Relaxed structures from a DFT study of interstitial H near the interface of amorphous HfO2 on amorphous InGaZnO4

They can include metastable forms and reference structures, such as a clean host or a free molecule. Learned potentials proposed many of the starting structures, and made any amorphous part.

A periodic cell (Ga20HHf40In20O160Zn20, charge +1), relaxed in r2SCAN:
261
Lattice="11 0 0 0 11 0 0 0 26.3517" pbc="T T T"
O 7.862 1.05 0.06
O 6.05 8.417 0.104
In 1.721 9.333 0.229
O 4.387 5.724 0.442
O 5.176 0.104 0.466
Ga 0.891 4.36 0.715
O 3.434 8.285 0.672
In 9.516 2.192 0.866
O 10.401 5.629 0.904
Zn 5.229 2.038 0.986
O 0.208 7.992 1.117
O 7.63 9.789 1.541
Zn 6.992 7.541 1.592
O 7.198 5.465 1.669
In 4.832 9.588 1.818
In 1.888 1.065 1.899
In 9.7 9.582 1.853
O 0.742 10.323 1.851
O 0.785 2.878 1.998
O 1.855 5.39 1.991
Zn 7.26 0.615 2.056
O 3.667 2.172 2.206
Ga 9.004 5.54 2.24
In 3.637 6.63 2.199
O 8.795 7.481 2.32
O 6.617 2.451 2.352
Ga 0.649 6.789 2.464
O 9.243 0.901 2.645
O 9.236 3.692 2.63
Zn 6.163 4.248 2.801
O 5.365 7.771 2.777
O 3.197 10.467 2.841
Zn 2.941 3.796 2.889
O 1.977 7.849 3.139
O 5.844 10.886 3.398
O 4.516 4.902 3.46
Ga 1.604 9.638 3.573
Zn 4.221 0.959 3.719
O 10.47 5.956 3.654
Zn 8.14 2.487 3.809
In 0.109 3.871 3.789
O 10.339 9.323 3.931
O 1.22 0.652 4.099
O 7.679 5.999 4.524
In 9.133 7.626 4.519
In 10.185 0.412 4.578
O 2.002 4.018 4.599
In 5.804 7.192 4.732
Ga 6.838 10.388 4.832
O 3.687 6.849 4.938
O 7.293 8.663 4.999
O 6.815 3.255 5.067
O 8.169 0.677 5.232
O 10.184 2.667 5.189
O 3.739 1.755 5.418
O 2.066 9.465 5.442
In 3.663 4.838 5.53
Ga 7.272 4.824 5.877
Zn 5.468 2.164 6.005
In 2.011 0.645 6.083
Ga 3.001 8.032 6.112
O 5.967 0.103 6.322
O 5.649 5.622 6.315
O 9.904 7.545 6.489
O 10.958 10.768 6.493
O 4.747 8.494 6.721
Zn 0.387 8.821 6.746
Ga 10.587 3.089 6.932
Ga 7.72 0.992 7.068
O 0.046 4.791 7.449
O 8.327 4.901 7.397
O 1.815 7.465 7.387
Ga 4.863 10.163 7.465
O 0.973 1.972 7.596
O 3.301 4.577 7.576
Ga 9.729 6.13 7.602
O 6.425 2.242 7.726
Zn 5.587 6.996 7.71
O 3.141 10.793 7.73
O 9.161 2.18 7.762
Zn 1.715 5.645 8.043
O 8.424 10.607 8.067
H 3.737 2.717 8.262
In 10.353 0.383 8.418
O 7.227 7.25 8.69
O 0.583 9.558 8.838
In 7.764 3.484 8.922
O 5.741 10.388 9.046
O 3.858 2.688 9.23
Ga 2.353 10.046 9.248
Zn 1.692 2.255 9.289
Ga 4.169 4.693 9.289
O 4.514 6.57 9.263
O 10.259 6.691 9.34
In 7.563 9.181 9.254
Zn 5.553 1.361 9.409
O 6.007 4.488 9.994
O 3.594 8.972 10.041
O 2.429 5.426 10.115
Ga 10.89 8.348 10.069
O 2.066 0.497 10.312
O 7.173 1.97 10.302
O 10.109 0.967 10.39
O 8.993 3.983 10.577
In 6.33 6.618 10.57
Ga 3.147 7.201 10.564
O 9.27 9.067 10.599
Ga 9.628 5.698 10.784
O 1.36 2.804 11.038
O 1.374 7.909 11.089
O 6.48 8.791 11.079
Ga 4.927 9.877 11.078
O 4.948 0.742 11.199
In 8.34 0.651 11.37
Zn 0.577 0.497 11.606
O 8.184 6.452 11.616
In 3.283 1.8 11.652
Zn 6.748 3.316 11.723
Ga 1.741 4.477 11.69
O 10.994 5.192 11.906
O 4.533 6.757 11.889
O 3.577 3.9 12.008
In 9.862 3.221 12.433
In 8.608 8.456 12.564
O 0.171 9.879 12.588
O 4.309 9.494 12.788
O 7.934 2.157 12.893
Ga 4.487 5.212 12.868
Ga 1.033 8.286 12.982
O 8.033 10.499 13.02
O 6.208 4.532 13.126
O 10.771 1.536 13.179
O 2.594 0.947 13.375
O 2.011 6.644 13.422
O 10.38 7.435 13.382
Zn 5.548 8.279 13.487
O 1.241 3.908 13.585
Zn 7.776 5.789 13.724
O 7.236 7.622 13.84
O 9.4 4.573 13.985
Zn 10.269 10.707 14.015
Hf 0.214 5.691 14.151
Zn 3.302 10.273 14.193
Hf 1.403 2.11 14.493
Hf 7.403 0.957 14.632
O 4.242 5.472 14.692
O 1.853 8.827 14.707
O 5.633 2.244 15.053
Hf 2.986 7.105 15.258
O 4.702 8.193 15.3
Hf 5.669 4.219 15.404
O 8.94 10.865 15.408
O 0.646 0.296 15.523
O 8.402 2.342 15.731
O 7.346 5.184 15.659
O 6.067 10.817 15.717
O 1.637 5.64 15.829
O 2.858 2.594 15.851
O 0.052 2.785 15.913
O 10.187 5.997 15.921
O 3.336 10.705 16.082
Hf 9.179 4.248 16.209
Hf 4.513 1.247 16.528
Hf 9.977 1.145 16.594
Hf 1.3 9.719 16.728
Hf 5.824 9.022 16.773
O 7.506 8.045 16.926
O 2.394 7.843 17.118
O 10.796 8.249 17.129
O 5.369 4.264 17.327
Hf 1.764 3.345 17.494
Hf 0.592 6.402 17.456
O 10.881 4.322 17.655
O 10.47 10.592 17.83
O 5.076 7.39 17.898
O 5.842 1.46 18.028
O 8.296 4.611 17.966
Hf 9.032 8.751 18.14
Hf 6.744 6.102 18.157
O 9.32 1.981 18.309
O 3.461 2.269 18.266
O 2.229 10.247 18.36
O 5.093 9.91 18.516
O 1.016 1.961 18.646
O 2.11 5.137 18.555
O 7.954 10.401 18.561
Hf 3.54 8.485 19.012
Hf 5.208 3.205 19.152
O 8.111 7.178 19.198
Hf 9.823 3.784 19.318
O 10.582 6.112 19.32
Hf 6.303 0.242 19.748
Hf 9.66 0.418 19.653
Hf 2.551 0.831 19.686
O 5.837 5.278 19.697
O 1.657 7.759 19.675
O 9.972 8.918 19.977
O 6.835 2.491 20.154
O 4.551 1.265 20.367
Hf 1.385 5.759 20.382
O 0.505 0.163 20.615
O 8.632 4.781 20.555
O 2.992 9.914 20.61
O 0.428 4.023 20.721
O 4.26 7.583 20.651
O 9.682 2.203 20.771
O 4.155 3.824 20.788
O 8.099 0.17 20.925
Hf 9.258 6.699 20.918
Hf 0.792 9.114 21.035
O 2.264 1.989 21.376
O 5.976 9.918 21.437
Hf 4.672 5.711 21.591
Hf 7.52 3.53 21.728
O 0.166 7.021 21.748
Hf 0.377 2.229 21.874
O 7.89 7.83 21.851
O 2.549 5.927 21.992
Hf 4.116 2.328 22.319
O 6.515 5.2 22.283
Hf 4.177 9.22 22.252
Hf 7.892 9.778 22.395
O 2.076 8.685 22.599
O 10.062 9.552 22.568
O 4.022 0.218 22.833
O 6.148 2.409 22.868
O 8.968 5.671 22.873
O 5.087 7.386 23.089
O 4.152 4.286 23.211
O 8.689 2.915 23.263
O 0.609 0.815 23.453
O 0.395 3.398 23.516
Hf 1.532 6.962 23.456
Hf 7.248 6.726 23.554
O 8.507 0.122 24.012
O 7.258 8.759 24.118
O 3.251 2.114 24.287
Hf 9.694 4.423 24.342
Hf 10.391 10.424 24.368
O 3.949 9.265 24.509
O 6.112 0.299 24.56
Hf 7.29 1.996 24.579
O 0.095 6.024 24.606
O 2.954 6.34 24.706
Hf 4.114 0.241 24.861
O 5.888 5.838 24.879
O 0.606 8.634 24.881
Hf 1.2 2.072 25.002
Hf 4.016 4.357 25.179
O 8.48 6.338 25.28
Hf 4.58 7.424 25.315
O 8.259 3.587 25.637
O 5.576 3.059 25.712
Hf 7.267 10.027 25.786
O 10.778 0.827 25.917
O 10.759 3.369 25.928
Hf 10.152 7.281 25.866
O 9.296 9.259 25.907
O 2.276 3.69 26.014
O 2.372 0.396 26.113
Zn 6.91 4.873 26.213

A periodic cell (Ga20HHf40In20O160Zn20, charge -1), relaxed in r2SCAN:
261
Lattice="11 0 0 0 11 0 0 0 26.3517" pbc="T T T"
O 7.894 1.142 0.092
O 6.064 8.472 0.067
O 4.39 5.791 0.341
In 1.69 9.409 0.265
O 5.18 0.157 0.468
O 3.438 8.377 0.595
Ga 0.867 4.359 0.709
O 10.357 5.614 0.825
Zn 5.191 2.089 0.867
In 9.643 2.132 0.931
O 0.196 7.971 1.145
O 7.221 5.529 1.546
O 7.681 9.829 1.502
Zn 6.943 7.6 1.594
O 1.834 5.413 1.945
In 9.703 9.491 1.892
In 4.79 9.697 1.869
O 0.688 10.356 1.853
O 0.667 2.822 1.955
In 3.611 6.723 2.045
Zn 7.287 0.646 2.062
In 1.912 1.09 2.087
O 3.624 2.326 2.091
Ga 9.006 5.573 2.197
O 8.735 7.484 2.336
O 6.426 2.48 2.461
Ga 0.673 6.801 2.525
O 9.203 3.734 2.588
Zn 6.115 4.362 2.586
O 9.146 1.027 2.775
O 5.31 7.868 2.756
O 3.175 10.528 2.856
Zn 3.07 3.952 2.966
O 2.027 7.878 3.102
O 4.594 5.219 3.26
O 5.89 10.945 3.383
Zn 4.799 1.565 3.539
O 10.444 5.956 3.628
Ga 1.666 9.65 3.625
Zn 8.155 2.568 3.785
In 0.067 3.843 3.797
O 10.18 9.273 3.962
O 1.124 0.516 4.127
O 1.949 4.056 4.529
O 7.615 5.869 4.476
In 5.62 6.942 4.64
In 8.973 7.598 4.557
In 10.097 0.337 4.655
O 4.505 2.921 4.85
Ga 6.664 10.272 4.918
O 7.062 8.512 4.997
O 3.544 6.641 5.13
O 10.292 2.578 5.241
O 8.121 0.352 5.396
O 7.31 2.987 5.414
O 1.961 9.309 5.487
In 3.604 4.613 5.7
Ga 7.307 4.729 5.902
H 3.195 1.593 6.057
O 5.627 0.08 6.227
In 1.887 0.491 6.199
Zn 5.517 2.143 6.159
Ga 2.923 7.917 6.246
O 5.647 5.461 6.332
O 9.825 7.503 6.499
O 10.89 10.714 6.576
O 4.672 8.381 6.793
Zn 0.311 8.767 6.817
Ga 10.622 3.042 6.994
Ga 7.804 1.032 7.094
O 0.034 4.77 7.451
O 8.278 4.927 7.484
O 1.72 7.422 7.544
Ga 4.751 10.075 7.498
Ga 9.714 6.092 7.631
O 3.167 4.406 7.72
Zn 5.545 6.874 7.698
O 0.854 1.881 7.812
O 6.422 2.106 7.825
O 9.156 2.195 7.811
O 3.002 10.51 7.81
Zn 1.683 5.592 8.179
O 8.399 10.671 8.228
In 10.364 0.408 8.56
O 7.158 7.247 8.702
O 0.497 9.54 8.928
In 7.744 3.447 8.956
O 5.671 10.333 9.054
Zn 2.045 2.229 9.215
Ga 4.163 4.478 9.339
O 4.485 6.38 9.274
In 7.497 9.168 9.266
O 10.213 6.657 9.377
Ga 2.296 9.886 9.379
Zn 5.495 1.297 9.477
O 3.934 2.604 9.621
O 6.065 4.437 10.058
Ga 10.823 8.311 10.126
O 3.612 8.823 10.085
O 2.381 5.35 10.205
O 7.138 1.946 10.342
O 2.158 0.393 10.384
O 10.041 0.98 10.533
O 8.982 3.943 10.61
In 6.305 6.559 10.553
Ga 3.134 7.078 10.586
O 9.205 9.032 10.647
Ga 9.607 5.655 10.817
O 1.348 2.692 11.021
O 1.348 7.886 11.091
O 6.465 8.727 11.131
Ga 4.888 9.776 11.134
O 5.089 0.591 11.368
In 8.232 0.578 11.383
Zn 0.635 0.608 11.61
In 3.411 1.764 11.616
O 8.152 6.397 11.648
Zn 6.734 3.299 11.74
Ga 1.706 4.346 11.707
O 10.978 5.15 11.932
O 4.545 6.695 11.912
O 3.521 3.848 12.178
In 9.834 3.157 12.423
In 8.534 8.41 12.577
O 0.253 9.932 12.588
O 4.194 9.347 12.813
O 7.912 2.12 12.925
Ga 4.468 5.174 12.908
Ga 1.033 8.309 12.973
O 8.048 10.463 13.078
O 6.195 4.489 13.182
O 10.776 1.548 13.268
O 2.667 0.979 13.381
O 1.996 6.673 13.449
O 10.368 7.448 13.354
Zn 5.496 8.18 13.482
O 1.218 3.911 13.622
Zn 7.77 5.749 13.711
O 7.196 7.574 13.883
O 9.389 4.549 13.992
Zn 10.245 10.695 13.97
Hf 0.21 5.695 14.123
Zn 3.286 10.279 14.18
Hf 1.442 2.105 14.478
Hf 7.424 0.955 14.646
O 4.255 5.493 14.731
O 1.831 8.834 14.746
O 5.66 2.244 15.085
Hf 2.977 7.114 15.262
O 4.699 8.19 15.328
Hf 5.677 4.222 15.408
O 8.971 10.864 15.423
O 0.682 0.308 15.533
O 8.442 2.346 15.733
O 7.35 5.191 15.692
O 6.079 10.818 15.725
O 1.647 5.635 15.835
O 2.898 2.607 15.856
O 0.115 2.792 15.947
O 10.195 6.008 15.905
O 3.354 10.704 16.076
Hf 9.197 4.254 16.198
Hf 4.523 1.247 16.53
Hf 10.019 1.155 16.576
Hf 1.314 9.732 16.714
Hf 5.839 9.028 16.759
O 7.524 8.051 16.915
O 2.403 7.845 17.134
O 10.802 8.261 17.116
O 5.383 4.291 17.34
Hf 0.599 6.415 17.436
Hf 1.778 3.363 17.472
O 10.895 4.347 17.651
O 10.493 10.604 17.828
O 5.101 7.408 17.908
O 5.868 1.484 18.025
O 8.319 4.61 17.964
Hf 6.765 6.108 18.126
Hf 9.046 8.767 18.123
O 9.344 1.985 18.296
O 3.48 2.28 18.262
O 2.248 10.274 18.352
O 2.126 5.152 18.547
O 5.109 9.937 18.499
O 7.967 10.414 18.553
O 1.035 1.998 18.661
Hf 3.557 8.511 18.991
Hf 5.229 3.227 19.144
O 8.137 7.188 19.177
Hf 9.85 3.781 19.302
O 10.608 6.146 19.308
Hf 9.689 0.429 19.639
Hf 6.328 0.268 19.728
Hf 2.571 0.858 19.675
O 5.862 5.305 19.686
O 1.681 7.788 19.675
O 9.988 8.949 19.962
O 6.861 2.525 20.15
O 4.579 1.295 20.36
Hf 1.405 5.778 20.363
O 8.661 4.794 20.525
O 0.534 0.181 20.606
O 4.279 7.614 20.627
O 3.019 9.945 20.595
O 9.726 2.209 20.744
O 0.441 4.053 20.724
O 4.166 3.853 20.765
O 8.12 0.203 20.912
Hf 9.282 6.711 20.89
Hf 0.815 9.137 21.013
O 2.288 2.012 21.375
O 6.004 9.945 21.415
Hf 4.695 5.746 21.561
Hf 7.553 3.566 21.717
O 0.18 7.053 21.732
O 7.93 7.864 21.825
Hf 0.401 2.248 21.874
O 2.57 5.968 21.965
Hf 4.205 9.259 22.224
Hf 4.145 2.362 22.305
O 6.538 5.235 22.254
Hf 7.922 9.808 22.378
O 2.087 8.73 22.583
O 10.074 9.582 22.554
O 4.06 0.266 22.814
O 8.985 5.669 22.834
O 6.187 2.454 22.867
O 5.109 7.427 23.037
O 8.768 2.893 23.195
O 4.17 4.321 23.178
Hf 1.548 7.003 23.43
O 0.631 0.832 23.451
O 0.452 3.416 23.505
Hf 7.279 6.766 23.516
O 8.527 0.15 24.019
O 7.25 8.809 24.082
O 3.283 2.15 24.278
Hf 9.744 4.427 24.293
O 3.994 9.307 24.438
Hf 10.417 10.428 24.365
O 6.135 0.36 24.585
Hf 7.357 2.026 24.55
O 0.12 6.044 24.567
O 2.981 6.388 24.651
Hf 4.13 0.267 24.847
O 5.907 5.905 24.812
O 0.635 8.656 24.886
Hf 1.236 2.065 25.018
Hf 3.997 4.412 25.142
O 8.496 6.429 25.217
Hf 4.614 7.485 25.256
O 8.249 3.671 25.498
O 5.593 3.155 25.683
Hf 10.18 7.287 25.844
Hf 7.299 10.057 25.776
O 10.8 0.803 25.905
O 10.75 3.345 25.898
O 9.311 9.258 25.868
O 2.256 3.743 25.973
O 2.393 0.425 26.084
Zn 6.935 4.934 26.108

A periodic cell (Ga20HHf40In20O160Zn20, charge -1), relaxed in r2SCAN:
261
Lattice="11 0 0 0 11 0 0 0 26.3517" pbc="T T T"
O 7.88 1.087 0.063
O 6.049 8.417 0.099
In 1.71 9.33 0.238
O 4.358 5.733 0.44
O 5.184 0.107 0.457
Ga 0.845 4.35 0.706
O 3.43 8.29 0.662
In 9.567 2.147 0.924
O 10.361 5.611 0.898
Zn 5.25 2.042 1.012
O 0.185 7.986 1.113
O 7.623 9.805 1.526
Zn 6.976 7.512 1.583
O 7.169 5.436 1.691
In 4.837 9.592 1.812
O 0.739 10.314 1.849
In 1.886 1.054 1.921
In 9.687 9.573 1.875
O 0.71 2.832 1.956
O 1.829 5.371 1.97
Zn 7.283 0.627 2.083
O 3.66 2.163 2.196
In 3.621 6.622 2.223
Ga 8.973 5.52 2.262
O 8.777 7.469 2.303
O 6.617 2.437 2.398
Ga 0.63 6.774 2.451
O 9.272 0.837 2.649
O 9.205 3.662 2.659
O 5.355 7.771 2.764
O 3.202 10.465 2.832
Zn 2.956 3.795 2.863
Zn 6.197 4.232 2.939
O 1.961 7.849 3.083
O 5.843 10.876 3.379
O 4.496 4.894 3.452
O 10.459 5.936 3.639
Ga 1.61 9.629 3.572
Zn 4.237 0.961 3.736
In 0.087 3.84 3.788
Zn 8.134 2.487 3.923
O 10.337 9.293 3.93
O 1.228 0.645 4.096
O 1.983 3.973 4.537
O 7.686 5.963 4.51
In 9.126 7.594 4.528
In 10.204 0.38 4.606
In 5.767 7.234 4.733
Ga 6.83 10.381 4.82
O 3.607 6.842 4.874
O 7.302 8.658 4.944
O 6.743 3.286 5.094
O 8.173 0.665 5.224
O 10.173 2.641 5.201
O 3.769 1.724 5.43
O 2.078 9.455 5.413
In 3.597 4.841 5.53
Ga 7.221 4.854 5.924
In 2.04 0.617 6.101
Ga 2.965 8.004 6.101
Zn 5.45 2.139 6.167
O 5.612 5.742 6.218
O 5.963 0.018 6.312
O 9.896 7.517 6.486
O 10.977 10.741 6.501
O 4.729 8.431 6.702
Zn 0.368 8.796 6.807
Ga 10.631 3.058 6.955
Ga 7.805 0.874 7.101
O 0.061 4.772 7.434
O 8.329 4.88 7.402
O 1.799 7.431 7.378
O 3.153 4.46 7.511
Ga 4.869 10.099 7.469
O 1.016 1.928 7.601
Ga 9.749 6.09 7.596
O 3.138 10.683 7.719
O 6.539 2.045 7.761
O 9.22 2.127 7.772
H 5.734 4.144 7.809
Zn 5.493 6.951 7.767
O 8.531 10.498 8.073
Zn 1.732 5.618 8.172
In 10.447 0.399 8.466
O 7.15 7.236 8.71
O 0.588 9.524 8.843
In 7.791 3.42 8.946
Ga 4.571 4.348 8.86
O 5.749 10.321 9.048
Zn 2.094 2.344 9.111
O 4.513 6.242 9.282
O 10.208 6.715 9.338
In 7.564 9.144 9.284
Ga 2.378 9.954 9.279
Zn 5.559 1.301 9.464
O 4.011 2.645 9.502
O 3.658 8.813 9.958
O 2.131 5.555 10.141
Ga 10.879 8.351 10.107
O 6.287 4.417 10.238
O 2.176 0.451 10.278
O 7.233 1.869 10.308
O 10.147 0.917 10.433
O 9.154 3.921 10.515
Ga 3.144 7.068 10.533
In 6.329 6.527 10.585
O 9.255 9.064 10.653
Ga 9.634 5.672 10.767
O 1.383 2.768 10.903
O 1.383 8.011 11.108
O 6.479 8.727 11.126
Ga 4.903 9.791 11.09
O 5.038 0.623 11.301
In 8.383 0.588 11.387
In 3.403 1.859 11.529
Zn 0.7 0.61 11.58
Ga 1.682 4.438 11.595
O 8.201 6.408 11.647
Zn 6.772 3.272 11.767
O 4.537 6.728 11.899
O 10.963 5.217 11.956
O 3.46 3.926 12.13
In 9.863 3.236 12.437
In 8.553 8.414 12.584
O 0.283 9.987 12.612
O 4.184 9.386 12.766
O 7.941 2.142 12.912
Ga 4.461 5.193 12.886
Ga 1.04 8.348 12.976
O 8.088 10.482 13.075
O 10.777 1.572 13.206
O 6.171 4.492 13.227
O 2.65 1.033 13.302
O 10.376 7.501 13.395
Zn 5.469 8.197 13.447
O 1.984 6.704 13.465
O 1.171 3.923 13.596
Zn 7.747 5.765 13.717
O 7.173 7.587 13.856
O 9.364 4.588 14.01
Zn 10.252 10.733 13.975
Hf 0.209 5.725 14.13
Zn 3.267 10.332 14.131
Hf 1.438 2.135 14.449
Hf 7.433 0.97 14.649
O 4.23 5.507 14.721
O 1.843 8.866 14.754
O 5.664 2.258 15.087
Hf 2.973 7.128 15.265
O 4.696 8.205 15.31
Hf 5.653 4.242 15.406
O 8.977 10.891 15.432
O 0.682 0.33 15.533
O 8.443 2.363 15.738
O 7.322 5.218 15.726
O 6.094 10.831 15.732
O 2.891 2.624 15.841
O 1.637 5.646 15.845
O 0.112 2.809 15.936
O 10.187 6.024 15.924
O 3.361 10.732 16.043
Hf 9.178 4.277 16.205
Hf 4.519 1.267 16.523
Hf 10.024 1.175 16.592
Hf 1.309 9.74 16.705
Hf 5.823 9.036 16.753
O 7.511 8.069 16.916
O 2.397 7.853 17.143
O 10.8 8.271 17.131
O 5.36 4.282 17.351
Hf 0.59 6.419 17.448
Hf 1.759 3.363 17.465
O 10.875 4.344 17.661
O 10.477 10.61 17.839
O 5.083 7.403 17.906
O 5.845 1.473 18.042
O 8.301 4.611 17.984
Hf 6.736 6.1 18.133
Hf 9.031 8.765 18.129
O 9.324 1.99 18.311
O 3.46 2.282 18.264
O 2.26 10.272 18.341
O 5.099 9.92 18.515
O 1.019 1.98 18.639
O 2.105 5.148 18.56
O 7.955 10.411 18.572
Hf 3.54 8.502 19.002
Hf 5.204 3.22 19.153
O 8.11 7.185 19.182
Hf 9.819 3.792 19.312
O 10.582 6.133 19.324
Hf 9.654 0.431 19.646
Hf 6.298 0.253 19.742
Hf 2.546 0.849 19.673
O 5.839 5.295 19.701
O 1.657 7.779 19.687
O 9.966 8.916 19.979
O 6.833 2.513 20.164
O 4.548 1.278 20.372
Hf 1.378 5.77 20.375
O 0.502 0.17 20.606
O 8.636 4.794 20.558
O 2.984 9.93 20.611
O 0.423 4.037 20.728
O 4.255 7.599 20.651
O 9.686 2.21 20.764
O 4.149 3.839 20.79
O 8.092 0.184 20.929
Hf 9.248 6.718 20.905
Hf 0.788 9.125 21.032
O 2.258 1.999 21.379
O 5.969 9.928 21.439
Hf 4.665 5.729 21.586
Hf 7.518 3.552 21.731
O 0.152 7.031 21.754
Hf 0.371 2.244 21.876
O 7.882 7.841 21.854
O 2.541 5.943 21.989
Hf 4.111 2.341 22.319
O 6.502 5.215 22.287
Hf 4.169 9.233 22.251
Hf 7.883 9.789 22.394
O 2.067 8.696 22.602
O 10.053 9.56 22.567
O 4.021 0.233 22.837
O 6.147 2.435 22.878
O 8.946 5.673 22.873
O 5.074 7.396 23.087
O 8.711 2.9 23.236
O 4.138 4.296 23.214
O 0.599 0.819 23.45
O 0.399 3.405 23.52
Hf 1.514 6.972 23.453
Hf 7.232 6.74 23.564
O 8.504 0.134 24.013
O 7.238 8.782 24.113
O 3.244 2.125 24.291
Hf 9.674 4.43 24.333
Hf 10.385 10.421 24.37
O 3.952 9.279 24.504
O 6.112 0.326 24.563
Hf 7.31 2.008 24.571
O 0.08 6.028 24.608
O 2.937 6.35 24.701
Hf 4.113 0.253 24.868
O 5.87 5.85 24.885
O 0.598 8.636 24.88
Hf 1.188 2.067 25.003
Hf 3.986 4.363 25.181
O 8.457 6.384 25.273
Hf 4.564 7.431 25.322
O 8.2 3.646 25.565
O 5.546 3.08 25.74
Hf 7.259 10.044 25.79
O 10.788 0.805 25.917
O 10.71 3.347 25.916
Hf 10.131 7.285 25.867
O 9.286 9.267 25.897
O 2.237 3.699 26.003
O 2.373 0.396 26.112
Zn 6.828 4.844 26.248
